Relaxed crystal structures

ZnGaAsTe (Cc), relaxed in r2SCAN+rVV10:
{"group": "Cc", "cell": {"a": 8.335, "b": 8.323, "c": 7.131, "beta": 125.13}, "sites": [["Zn", "4a", 0.019, 0.1417, 0], ["Ga", "4a", 0.4802, 0.104, 0.0001], ["As", "4a", 0.373, 0.1273, 0.2502], ["Te", "4a", 0.8719, 0.1271, 0.2496]]}

Zn3SiAs2Te2 (C2), relaxed in r2SCAN+rVV10:
{"group": "C2", "cell": {"a": 12.842, "b": 5.84, "c": 5.839, "beta": 116.09}, "sites": [["Si", "2a", 0, 0.035, 0], ["Zn", "2b", 0, 0.4602, 0.5], ["Zn", "4c", 0.25, 0.4952, 0.2104], ["As", "4c", 0.1229, 0.2435, 0.8793], ["Te", "4c", 0.1246, 0.7612, 0.3647]]}
